Relaxed structures from a DFT study of gaseous RhBr(CO); name: bromo(carbonyl)rhodium

They can include metastable forms and fragments. An ion may have rearranged or come apart. Learned potentials proposed many of the starting structures.

The neutral form of RhBr(CO) (1 Br, 1 C, 1 O and 1 Rh atoms, triplet), relaxed in ωB97X-D3(BJ):
4
pbc="F F F"
Rh -0.404 -0.467 -0.183
Br -1.906 -2.224 -0.864
C 0.8 0.935 0.361
O 1.509 1.756 0.685

The cation of RhBr(CO) (1 Br, 1 C, 1 O and 1 Rh atoms, charge +1, doublet), relaxed in ωB97X-D3(BJ):
4
pbc="F F F"
Rh -0.968 -0.925 -0.29
Br 0.401 -1.359 1.518
C -0.008 0.67 -0.547
O 0.576 1.614 -0.681

The anion of RhBr(CO) (1 Br, 1 C, 1 O and 1 Rh atoms, charge -1, doublet), relaxed in ωB97X-D3(BJ):
4
pbc="F F F"
Rh -0.358 -0.419 -0.16
Br -1.912 -2.229 -0.854
C 0.773 0.901 0.345
O 1.497 1.748 0.669
